Relaxed structures from a DFT study of these cases:
- a C vacancy with N in place of Si beside it near the interface of SiO2 on the polar faces of 4H-SiC
- a C vacancy near the interface of SiO2 on the polar faces of 4H-SiC

They can include metastable forms and reference structures, such as a clean host or a free molecule. Learned potentials proposed many of the starting structures, and made any amorphous part.

A periodic cell (C90H8O63Si120, charge -4), relaxed in r2SCAN:
281
Lattice="11.0972 0 0 -0.4268 11.089 0 -0.8096 0.6209 25.9901" pbc="T T T"
C 4.076 4.649 0.482
C 4.951 1.651 0.628
C 3.187 7.649 0.613
C 10.873 0.122 0.742
C 7.983 1.066 0.723
C 1.914 2.401 0.739
C 0.997 5.313 0.724
C 6.183 6.877 0.679
C 8.299 9.044 0.683
C 2.333 10.583 0.749
C 10.03 3.077 0.755
C 7.046 3.912 0.761
C 9.202 6.084 0.799
C 0.203 8.305 0.793
C 5.323 9.83 0.771
Si 3.649 2.915 1.23
Si 2.788 5.871 1.177
Si 6.608 2.196 1.342
Si 5.744 5.148 1.295
Si 7.873 7.339 1.346
Si 4.899 8.094 1.335
Si 1.913 8.838 1.339
Si 7.056 10.336 1.276
Si 1.47 0.69 1.381
Si 0.625 3.579 1.383
Si 8.755 4.335 1.369
Si -0.206 6.601 1.433
Si 10.001 9.517 1.375
Si 4.053 11.062 1.355
Si 9.671 1.381 1.484
C 2.77 5.851 3.116
C 6.611 2.159 3.214
C 3.632 2.908 3.156
C 0.636 3.617 3.249
C 8.759 4.367 3.238
C 5.746 5.124 3.183
C 7.894 7.325 3.223
C 4.893 8.086 3.207
C 1.926 8.81 3.222
C 7.055 10.31 3.179
C 4.055 11.049 3.226
C 1.493 0.67 3.255
C 9.62 1.397 3.311
C -0.206 6.586 3.277
C 10.02 9.534 3.253
Si 6.197 0.429 3.844
Si 5.328 3.393 3.82
Si 2.347 4.137 3.82
Si 7.456 5.596 3.846
Si 4.463 6.352 3.801
Si 1.514 7.072 3.849
Si 6.603 8.579 3.825
Si 3.203 1.183 3.857
Si 0.229 1.901 3.893
Si 8.323 2.635 3.867
Si 10.473 4.851 3.882
Si 9.6 7.812 3.88
Si 3.628 9.319 3.861
Si 0.644 10.033 3.879
Si 8.738 10.766 3.884
C 6.192 0.411 5.728
C 8.335 2.633 5.729
C 5.33 3.378 5.715
C 2.361 4.12 5.728
C 7.458 5.59 5.733
C 4.464 6.34 5.71
C 1.508 7.075 5.744
C 6.605 8.552 5.725
C 3.207 1.167 5.76
C 0.225 1.89 5.779
C 10.463 4.848 5.762
C 9.598 7.805 5.764
C 3.625 9.302 5.754
C 0.639 10.027 5.774
C 8.741 10.749 5.766
Si 6.625 2.141 6.33
Si 5.739 5.106 6.347
Si 1.506 0.669 6.41
Si 9.6 1.393 6.376
Si 3.64 2.889 6.391
Si 0.661 3.622 6.382
Si 8.747 4.355 6.364
Si 2.775 5.84 6.378
Si -0.201 6.577 6.373
Si 7.878 7.32 6.362
Si 4.898 8.059 6.369
Si 1.928 8.802 6.396
Si 10.026 9.531 6.398
Si 7.029 10.271 6.386
Si 4.065 11.027 6.397
C 9.601 1.387 8.246
C 6.657 2.144 8.159
C 8.752 4.357 8.238
C 5.732 5.114 8.221
C 7.875 7.327 8.239
C 1.508 0.676 8.303
C 3.651 2.891 8.286
C 0.668 3.621 8.265
C 2.768 5.845 8.277
C -0.2 6.587 8.251
C 4.898 8.057 8.265
C 1.928 8.812 8.291
C 10.028 9.538 8.283
C 7.026 10.269 8.269
C 4.074 11.027 8.286
Si 6.999 3.855 8.825
Si 9.171 6.104 8.835
Si 7.882 0.916 8.91
Si 5.007 1.683 8.94
Si 1.961 2.404 8.945
Si 10.051 3.1 8.853
Si 4.045 4.613 8.93
Si 1.063 5.345 8.912
Si 6.172 6.818 8.894
Si 3.199 7.568 8.922
Si 0.216 8.309 8.909
Si 8.307 9.046 8.906
Si 5.324 9.778 8.934
Si 2.38 10.547 8.938
Si -0.643 11.272 8.917
C 10.04 3.081 10.714
C 6.905 3.796 10.651
C 9.147 6.084 10.684
C 7.809 0.895 10.786
C 4.011 4.677 10.831
C 1.039 5.341 10.825
C 6.168 6.803 10.796
C 3.182 7.58 10.831
C 0.206 8.3 10.801
C 8.307 9.026 10.801
C 5.328 9.711 10.834
C 2.39 10.57 10.831
C -0.663 11.282 10.81
C 1.97 2.42 10.859
Si 8.651 4.289 11.092
Si 5.933 1.956 11.228
Si 1.502 0.693 11.421
Si 9.502 1.416 11.431
Si 5.765 5.051 11.386
Si -0.276 6.551 11.396
Si 7.878 7.281 11.384
Si 1.921 8.832 11.426
Si 10.016 9.544 11.396
Si 7.016 10.278 11.421
Si 0.611 3.608 11.459
Si 2.744 5.858 11.46
Si 4.902 8.03 11.464
Si 3.718 2.953 11.593
Si 4.153 11.019 11.574
C 8.684 4.305 12.822
C 1.463 0.672 13.291
C 5.784 5.054 13.297
C -0.311 6.515 13.303
C 7.882 7.253 13.292
C 1.86 8.788 13.31
C 10.001 9.546 13.278
C 7 10.26 13.332
C 9.546 1.435 13.423
C 0.533 3.615 13.422
C 2.75 5.852 13.38
C 4.897 8.03 13.422
C 6.551 2.13 13.511
C 3.995 10.93 13.51
C 3.535 2.942 13.581
Si 10.148 4.765 13.843
Si 7.602 5.413 13.804
Si 9.575 7.798 13.846
Si 8.263 2.829 13.856
Si 4.526 6.278 13.927
Si 1.391 7.064 13.899
Si 0.6 10.036 13.892
Si 8.699 10.766 13.921
Si 6.148 0.41 14.004
Si 3.152 1.143 13.993
Si 0.183 1.862 13.978
Si 5.326 3.379 14.014
Si 6.64 8.511 13.954
Si 2.208 4.188 14.072
Si 3.537 9.197 14.058
C 8.697 4.404 15.146
H 1.231 7.147 15.35
O 9.518 7.933 15.492
O 2.925 1.023 15.64
O 4.717 6.174 15.585
O 6.961 8.54 15.607
O 0.646 10.196 15.555
O 8.713 10.505 15.573
O 5.639 11.36 15.649
O 0.378 1.643 15.665
O 5.485 3.648 15.668
O 1.914 4.511 15.702
O 3.291 8.887 15.688
Si 8.457 8.992 16.118
Si 1.492 0.54 16.219
H 8.691 4.465 16.232
Si 5.133 4.938 16.548
H 10.351 1.722 17.035
Si 2.344 5.134 17.125
Si 3.05 8.225 17.139
Si 6.192 0.701 17.164
O 2.374 6.75 17.189
O 7.399 1.761 17.344
O 3.831 4.59 17.461
O 4.849 1.431 17.745
O 6.212 5.326 17.7
O 8.698 8.942 17.704
O 4.515 8.151 17.827
O 1.181 11.507 17.836
O 9.991 1.556 17.924
O 6.045 10.406 17.988
O 2.092 9.115 18.11
Si 8.576 2.147 18.37
O 1.455 4.561 18.362
O 8.676 3.77 18.527
O 8.907 6.476 18.723
Si 5.531 9.043 18.691
Si 8.352 7.987 18.948
Si 1.455 10.342 18.944
Si 4.535 2.193 19.136
O 6.744 8.057 19.114
O 2.973 2.581 19.3
Si 5.842 5.029 19.278
O 5.465 3.465 19.415
Si 8.664 5.065 19.494
O 0.037 10.021 19.644
Si 1.863 3.685 19.669
O 8.166 1.447 19.774
H 4.796 5.899 19.806
O 4.768 9.499 20.032
O 0.512 2.976 20.224
O 7.194 5.209 20.162
O 2.463 10.698 20.193
O 4.962 1.137 20.278
O 9.031 8.589 20.275
O 9.78 4.859 20.64
Si 4.021 10.758 20.694
Si 10.078 9.691 20.818
O 2.425 4.634 20.888
Si 8.654 1.165 21.281
Si -0.534 3.603 21.309
O 9.241 10.985 21.312
O 9.501 2.477 21.731
O 1.056 6.699 21.739
O -0.222 9.028 22.057
O 7.325 0.933 22.188
Si 1.651 5.251 22.184
O 4.499 10.683 22.237
O 0.398 4.23 22.496
Si 0.215 7.647 22.758
Si 5.611 11.536 23.08
O 9.983 6.813 23.189
O 2.536 5.515 23.501
O 5.216 1.595 23.816
O 1.181 7.937 24.017
O 8.877 4.476 24.058
O 4.124 3.72 24.187
O 6.686 8.271 24.245
O 2.626 1.606 24.341
O 9.777 2.046 24.301
O 5.079 6.02 24.273
O 3.955 8.22 24.253
O 2.392 10.143 24.308
O 8.711 10.405 24.296
O 6.17 10.666 24.295
O 0.013 11.255 24.312
Si 9.612 5.893 24.472
Si 3.691 5.19 24.615
Si 4.075 2.232 24.756
Si 5.335 7.535 24.817
Si 2.462 8.594 24.775
Si 7.333 9.687 24.835
Si 1.51 11.342 24.909
Si 9.648 11.642 24.888
Si 8.812 3.147 25.037
O 7.454 2.179 25.291
O -0.067 5.701 25.267
O 8.563 6.785 25.33
H 1.022 3.035 25.635
H 6.272 4.517 25.657
H -0.627 8.881 25.688
H 4.476 10.466 25.67

A periodic cell (C90H8O63Si120, charge -3, net moment 1 μB), relaxed in r2SCAN:
281
Lattice="11.0972 0 0 -0.4268 11.089 0 -0.8096 0.6209 25.9901" pbc="T T T"
C 4.075 4.643 0.489
C 4.948 1.644 0.632
C 3.186 7.638 0.615
C 10.87 0.115 0.745
C 7.982 1.056 0.722
C 1.909 2.392 0.742
C 0.992 5.306 0.722
C 6.179 6.871 0.681
C 8.296 9.036 0.684
C 2.332 10.573 0.749
C 10.03 3.067 0.761
C 7.047 3.902 0.76
C 9.201 6.077 0.8
C 0.201 8.297 0.792
C 5.32 9.824 0.769
Si 3.644 2.908 1.23
Si 2.778 5.862 1.174
Si 6.611 2.187 1.339
Si 5.749 5.14 1.291
Si 7.871 7.332 1.345
Si 4.897 8.091 1.33
Si 1.911 8.829 1.339
Si 7.053 10.329 1.27
Si 1.47 0.679 1.379
Si 0.623 3.576 1.382
Si 8.755 4.328 1.372
Si -0.207 6.594 1.432
Si 10.001 9.509 1.372
Si 4.052 11.053 1.355
Si 9.666 1.374 1.484
C 2.769 5.848 3.116
C 6.613 2.157 3.213
C 3.634 2.904 3.152
C 8.758 4.364 3.239
C 5.747 5.12 3.18
C 7.894 7.323 3.222
C 4.894 8.081 3.204
C 1.924 8.809 3.221
C 7.055 10.31 3.176
C 4.054 11.044 3.226
C 1.492 0.67 3.253
C 9.622 1.392 3.311
C 0.636 3.615 3.25
C -0.205 6.581 3.277
C 10.02 9.529 3.251
Si 6.196 0.43 3.844
Si 5.329 3.392 3.823
Si 2.352 4.133 3.82
Si 7.457 5.596 3.846
Si 4.464 6.349 3.808
Si 1.515 7.074 3.849
Si 6.606 8.576 3.825
Si 3.204 1.18 3.857
Si 0.23 1.899 3.9
Si 8.325 2.634 3.867
Si 10.469 4.849 3.885
Si 9.6 7.809 3.882
Si 3.626 9.315 3.862
Si 0.643 10.033 3.88
Si 8.74 10.761 3.887
C 6.194 0.415 5.726
C 8.338 2.638 5.728
C 5.334 3.383 5.714
C 2.364 4.125 5.727
C 7.46 5.595 5.732
C 4.467 6.344 5.71
C 1.51 7.08 5.743
C 6.607 8.559 5.722
C 3.209 1.173 5.757
C 0.227 1.895 5.781
C 10.466 4.852 5.762
C 9.601 7.809 5.763
C 3.627 9.306 5.751
C 0.641 10.032 5.772
C 8.744 10.753 5.766
Si 6.627 2.144 6.329
Si 5.742 5.11 6.349
Si 1.508 0.673 6.411
Si 9.602 1.397 6.378
Si 3.643 2.894 6.393
Si 0.663 3.626 6.384
Si 8.748 4.359 6.366
Si 2.778 5.845 6.381
Si -0.199 6.581 6.374
Si 7.879 7.325 6.362
Si 4.9 8.064 6.369
Si 1.93 8.807 6.397
Si 10.028 9.535 6.4
Si 7.031 10.275 6.387
Si 4.067 11.031 6.396
C 9.602 1.389 8.245
C 6.66 2.146 8.155
C 8.752 4.361 8.237
C 5.732 5.117 8.22
C -0.199 6.59 8.249
C 7.875 7.331 8.235
C 1.51 0.678 8.302
C 3.653 2.895 8.283
C 0.67 3.624 8.265
C 2.768 5.849 8.276
C 4.899 8.059 8.262
C 1.929 8.816 8.289
C 10.029 9.541 8.281
C 7.027 10.272 8.268
C 4.076 11.029 8.281
Si 6.997 3.855 8.824
Si 9.172 6.108 8.832
Si 7.882 0.919 8.91
Si 5.012 1.684 8.935
Si 1.964 2.407 8.945
Si 10.053 3.102 8.852
Si 4.045 4.616 8.93
Si 1.064 5.348 8.914
Si 6.173 6.821 8.893
Si 3.199 7.572 8.923
Si 0.217 8.312 8.909
Si 8.308 9.048 8.905
Si 5.324 9.78 8.933
Si 2.382 10.551 8.938
Si -0.643 11.275 8.917
C 6.901 3.794 10.65
C 10.043 3.082 10.712
C 9.147 6.088 10.679
C 7.799 0.9 10.785
C 4.01 4.683 10.831
C 1.039 5.342 10.823
C 6.168 6.805 10.792
C 3.182 7.583 10.83
C 0.207 8.303 10.799
C 8.308 9.028 10.799
C 5.33 9.708 10.83
C 2.395 10.576 10.831
C -0.665 11.285 10.809
C 1.98 2.418 10.856
Si 8.652 4.292 11.086
Si 5.941 1.957 11.245
Si 1.502 0.695 11.423
Si 9.499 1.419 11.432
Si 5.766 5.057 11.384
Si -0.274 6.553 11.396
Si 7.877 7.284 11.384
Si 1.922 8.835 11.429
Si 10.016 9.546 11.397
Si 7.016 10.278 11.421
Si 0.614 3.61 11.459
Si 2.742 5.863 11.462
Si 4.902 8.03 11.466
Si 3.718 2.97 11.601
Si 4.162 11.011 11.577
C 8.683 4.311 12.813
C 1.46 0.676 13.29
C 5.782 5.059 13.291
C -0.313 6.518 13.303
C 7.88 7.257 13.29
C 1.858 8.791 13.31
C 9.999 9.549 13.276
C 6.997 10.264 13.329
C 9.541 1.438 13.422
C 0.53 3.618 13.419
C 2.748 5.857 13.38
C 4.896 8.034 13.421
C 6.536 2.135 13.467
C 3.99 10.932 13.509
C 3.53 2.95 13.581
Si 8.257 2.835 13.839
Si 10.143 4.765 13.839
Si 7.599 5.416 13.798
Si 9.572 7.801 13.848
Si 4.525 6.282 13.929
Si 1.389 7.068 13.901
Si 0.598 10.041 13.893
Si 8.696 10.769 13.923
Si 6.143 0.415 13.998
Si 3.147 1.147 13.998
Si 0.18 1.866 13.982
Si 5.322 3.386 14.011
Si 6.638 8.515 13.956
Si 2.202 4.194 14.077
Si 3.533 9.198 14.062
C 8.685 4.395 15.136
H 1.23 7.152 15.351
O 9.516 7.936 15.491
O 2.922 1.028 15.641
O 4.723 6.171 15.581
O 6.961 8.546 15.606
O 0.644 10.201 15.554
O 8.712 10.509 15.571
O 5.644 11.394 15.639
O 0.377 1.647 15.664
O 5.497 3.647 15.659
O 1.903 4.518 15.701
O 3.29 8.888 15.687
Si 8.456 8.997 16.122
Si 1.489 0.543 16.224
H 8.674 4.448 16.223
Si 5.136 4.933 16.546
H 10.356 1.732 17.049
Si 2.344 5.134 17.126
Si 3.051 8.227 17.142
Si 6.197 0.71 17.164
O 2.379 6.749 17.184
O 7.406 1.767 17.344
O 3.83 4.58 17.447
O 4.853 1.434 17.749
O 6.214 5.324 17.696
O 8.703 8.947 17.704
O 4.516 8.155 17.826
O 1.179 11.509 17.838
O 9.995 1.557 17.934
O 6.05 10.405 17.969
O 2.091 9.118 18.108
Si 8.579 2.152 18.376
O 1.458 4.563 18.364
O 8.679 3.775 18.526
O 8.914 6.481 18.723
Si 5.536 9.047 18.685
Si 8.355 7.99 18.948
Si 1.456 10.343 18.947
Si 4.538 2.198 19.14
O 6.747 8.06 19.107
O 2.975 2.582 19.302
Si 5.844 5.034 19.277
O 5.466 3.471 19.416
Si 8.666 5.071 19.495
Si 1.864 3.685 19.672
O 0.04 10.022 19.65
O 8.164 1.452 19.779
H 4.795 5.906 19.8
O 4.78 9.51 20.027
O 0.513 2.978 20.228
O 7.196 5.217 20.16
O 2.467 10.699 20.192
O 4.964 1.145 20.286
O 9.03 8.593 20.278
O 9.78 4.861 20.643
Si 4.025 10.762 20.691
Si 10.077 9.694 20.82
O 2.425 4.633 20.894
Si 8.656 1.168 21.282
Si -0.535 3.605 21.309
O 9.243 10.989 21.318
O 9.502 2.479 21.739
O 1.057 6.701 21.744
O -0.229 9.028 22.065
O 7.33 0.932 22.196
Si 1.649 5.25 22.185
O 4.498 10.682 22.238
O 0.395 4.233 22.501
Si 0.209 7.645 22.756
Si 5.613 11.531 23.076
O 9.979 6.806 23.192
O 2.533 5.516 23.507
O 5.222 1.589 23.826
O 1.169 7.932 24.027
O 8.866 4.469 24.069
O 4.115 3.712 24.198
O 2.628 1.595 24.348
O 9.785 2.042 24.306
O 5.081 6.007 24.283
O 3.951 8.202 24.255
O 6.687 8.26 24.253
O 2.394 10.131 24.317
O 8.712 10.396 24.303
O 6.167 10.657 24.296
O 0.013 11.243 24.316
Si 9.609 5.886 24.47
Si 3.688 5.185 24.612
Si 4.076 2.222 24.755
Si 5.333 7.525 24.815
Si 2.459 8.58 24.77
Si 7.33 9.681 24.832
Si 1.51 11.332 24.906
Si 9.648 11.634 24.885
Si 8.815 3.136 25.038
O 7.461 2.161 25.298
O -0.072 5.687 25.27
O 8.562 6.778 25.334
H 1.016 3.025 25.638
H 6.272 4.509 25.656
H -0.629 8.872 25.687
H 4.475 10.458 25.668

A periodic cell (C90H8O63Si120, charge -3, net moment 1 μB), relaxed in r2SCAN:
281
Lattice="11.0972 0 0 -0.4268 11.089 0 -0.8096 0.6209 25.9901" pbc="T T T"
C 4.05 4.643 0.484
C 4.923 1.64 0.626
C 3.162 7.638 0.614
C 10.839 0.114 0.743
C 7.952 1.054 0.725
C 1.88 2.39 0.732
C 0.963 5.304 0.715
C 6.152 6.869 0.682
C 8.267 9.036 0.687
C 2.305 10.572 0.743
C 9.997 3.064 0.757
C 7.018 3.899 0.761
C 9.171 6.073 0.801
C 0.172 8.296 0.789
C 5.294 9.822 0.768
Si 3.618 2.905 1.22
Si 2.75 5.862 1.164
Si 6.581 2.185 1.341
Si 5.723 5.137 1.29
Si 7.843 7.331 1.347
Si 4.872 8.091 1.331
Si 1.883 8.828 1.333
Si 7.025 10.327 1.275
Si 4.025 11.051 1.349
Si 1.439 0.676 1.37
Si 0.591 3.573 1.37
Si 8.724 4.323 1.374
Si -0.236 6.592 1.425
Si 9.971 9.508 1.372
Si 9.634 1.373 1.486
C 3.604 2.903 3.142
C 2.742 5.85 3.103
C 1.456 0.667 3.242
C 6.58 2.154 3.216
C 0.601 3.613 3.236
C 8.724 4.357 3.243
C 5.719 5.12 3.18
C 7.865 7.323 3.225
C 4.867 8.079 3.206
C 1.895 8.808 3.214
C 9.987 9.528 3.25
C 7.022 10.31 3.184
C 4.026 11.041 3.221
C 9.584 1.392 3.316
C -0.235 6.579 3.271
Si 3.169 1.176 3.839
Si 5.3 3.391 3.818
Si 2.316 4.136 3.793
Si 7.43 5.596 3.846
Si 4.437 6.348 3.808
Si 1.486 7.072 3.838
Si 6.578 8.577 3.83
Si 6.164 0.431 3.854
Si 0.194 1.897 3.893
Si 8.284 2.629 3.882
Si 10.436 4.846 3.877
Si 9.572 7.807 3.881
Si 3.597 9.312 3.857
Si 0.611 10.028 3.871
Si 8.708 10.76 3.892
C 6.156 0.419 5.745
C 3.168 1.17 5.729
C 5.301 3.385 5.71
C 2.32 4.136 5.684
C 7.438 5.596 5.732
C 4.447 6.344 5.713
C 1.484 7.072 5.729
C 6.581 8.564 5.733
C 3.596 9.302 5.747
C 0.188 1.892 5.774
C 8.286 2.633 5.757
C 10.432 4.848 5.751
C 9.576 7.805 5.763
C 0.609 10.022 5.761
C 8.712 10.752 5.774
Si 3.587 2.907 6.329
Si 1.47 0.663 6.391
Si 9.565 1.396 6.387
Si 6.569 2.146 6.373
Si 0.631 3.625 6.365
Si 8.722 4.359 6.37
Si 5.725 5.109 6.35
Si 2.753 5.84 6.367
Si -0.222 6.573 6.366
Si 7.857 7.325 6.365
Si 4.874 8.069 6.373
Si 1.898 8.794 6.386
Si 10.001 9.529 6.4
Si 6.999 10.282 6.4
Si 4.018 11.031 6.387
C 6.562 2.149 8.245
C 3.564 2.928 8.167
C 0.639 3.621 8.238
C 8.736 4.359 8.243
C 5.734 5.117 8.223
C -0.211 6.573 8.241
C 7.859 7.334 8.242
C 1.467 0.656 8.271
C 9.558 1.392 8.261
C 2.759 5.84 8.258
C 4.879 8.076 8.27
C 1.9 8.787 8.274
C 10.002 9.532 8.284
C 6.995 10.292 8.293
C 4.008 11.033 8.273
Si 6.998 3.868 8.848
Si 9.165 6.111 8.834
Si 7.835 0.943 8.931
Si 4.806 1.722 8.9
Si 1.917 2.388 8.906
Si 10.046 3.103 8.855
Si 4.04 4.597 8.9
Si 1.064 5.329 8.905
Si 6.156 6.834 8.896
Si 3.184 7.552 8.921
Si 0.194 8.291 8.906
Si 8.281 9.055 8.911
Si 5.278 9.815 8.937
Si 2.318 10.513 8.925
Si -0.674 11.268 8.914
C 10.105 3.082 10.717
C 7.062 3.902 10.692
C 9.187 6.122 10.685
C 7.811 0.965 10.846
C 2.013 2.33 10.781
C 4.113 4.51 10.773
C 1.086 5.304 10.814
C 6.169 6.847 10.794
C 3.2 7.511 10.828
C 0.184 8.264 10.795
C 8.276 9.058 10.805
C 5.26 9.844 10.845
C 2.269 10.441 10.808
C -0.688 11.264 10.807
Si 4.147 2.361 11.145
Si 8.788 4.354 11.12
Si 1.485 0.659 11.407
Si 0.723 3.555 11.446
Si 5.779 5.078 11.386
Si 2.83 5.723 11.445
Si -0.228 6.529 11.4
Si 7.887 7.299 11.392
Si 1.892 8.742 11.427
Si 10.007 9.531 11.397
Si 6.983 10.31 11.448
Si 9.568 1.432 11.456
Si 6.542 2.287 11.544
Si 4.888 8.078 11.467
Si 3.893 11.054 11.566
C 8.78 4.316 12.847
C 1.508 0.65 13.287
C 5.841 5.055 13.291
C -0.255 6.508 13.307
C 7.921 7.257 13.293
C 1.89 8.757 13.309
C 10.024 9.536 13.27
C 7.026 10.269 13.342
C 9.608 1.434 13.438
C 0.618 3.588 13.411
C 2.818 5.803 13.361
C 4.928 8.033 13.418
C 6.673 2.176 13.492
C 4.019 10.931 13.49
C 3.636 2.882 13.756
Si 7.667 5.415 13.808
Si 8.393 2.863 13.924
Si 10.251 4.762 13.856
Si 4.573 6.266 13.923
Si 1.461 7.022 13.894
Si 9.619 7.79 13.85
Si 0.63 10.016 13.887
Si 8.741 10.764 13.928
Si 6.175 0.416 13.988
Si 3.199 1.142 14.042
Si 0.258 1.846 13.987
Si 5.362 3.389 14.05
Si 6.67 8.51 13.961
Si 2.315 4.124 14.075
Si 3.567 9.19 14.057
C 8.792 4.411 15.168
H 1.31 7.096 15.344
O 9.549 7.926 15.492
O 6.074 0.377 15.619
O 4.772 6.169 15.576
O 6.993 8.545 15.608
O 0.616 10.149 15.551
O 8.74 10.504 15.573
O 2.953 0.871 15.673
O 0.428 1.621 15.669
O 5.694 3.689 15.679
O 1.914 4.522 15.681
O 3.314 8.887 15.681
Si 8.493 8.99 16.123
Si 1.497 0.476 16.233
H 8.78 4.469 16.254
Si 5.2 4.94 16.55
H 10.403 1.756 17.074
Si 2.387 5.113 17.1
Si 3.076 8.218 17.135
Si 6.215 0.741 17.156
O 2.438 6.729 17.183
O 7.447 1.77 17.331
O 3.872 4.533 17.398
O 6.223 5.369 17.736
O 8.739 8.946 17.706
O 4.886 1.474 17.751
O 4.543 8.167 17.815
O 6.061 10.421 17.933
O 1.155 11.468 17.852
O 10.026 1.584 17.953
O 2.105 9.093 18.107
O 1.499 4.562 18.349
Si 8.6 2.16 18.382
O 8.672 3.781 18.548
O 8.922 6.481 18.727
Si 5.559 9.067 18.665
Si 8.373 7.993 18.948
Si 1.465 10.31 18.954
Si 4.552 2.22 19.148
O 6.766 8.079 19.092
O 2.985 2.583 19.31
Si 5.848 5.061 19.309
O 5.47 3.496 19.443
Si 8.667 5.08 19.511
Si 1.875 3.692 19.666
O 0.058 9.983 19.674
O 8.168 1.443 19.774
H 4.793 5.925 19.833
O 4.812 9.532 20.011
O 0.518 2.991 20.216
O 7.203 5.24 20.188
O 2.483 10.685 20.188
O 4.972 1.155 20.286
O 9.031 8.588 20.289
O 9.785 4.868 20.654
Si 4.039 10.767 20.682
Si 10.079 9.685 20.834
O 2.425 4.644 20.892
Si 8.659 1.165 21.28
Si -0.529 3.605 21.305
O 9.247 10.987 21.318
O 9.508 2.477 21.729
O 1.035 6.699 21.747
O -0.246 9.027 22.094
O 7.333 0.934 22.198
Si 1.641 5.252 22.182
O 4.503 10.679 22.231
O 0.398 4.223 22.503
Si 0.186 7.634 22.767
Si 5.608 11.537 23.072
O 9.951 6.797 23.191
O 2.522 5.525 23.505
O 5.205 1.595 23.81
O 1.144 7.913 24.04
O 8.832 4.462 24.065
O 4.091 3.711 24.196
O 2.612 1.587 24.339
O 9.745 2.036 24.302
O 5.066 6.005 24.285
O 3.927 8.199 24.255
O 6.66 8.265 24.254
O 2.361 10.123 24.308
O 8.691 10.388 24.305
O 6.15 10.667 24.301
O -0.014 11.252 24.314
Si 9.575 5.879 24.467
Si 3.671 5.185 24.61
Si 4.059 2.218 24.746
Si 5.31 7.525 24.815
Si 2.434 8.575 24.77
Si 7.305 9.682 24.835
Si 1.486 11.329 24.9
Si 9.619 11.632 24.883
Si 8.778 3.132 25.035
O 7.423 2.16 25.3
O -0.104 5.68 25.266
O 8.527 6.767 25.334
H 0.989 3.022 25.628
H 6.244 4.504 25.657
H -0.661 8.874 25.684
H 4.453 10.455 25.667
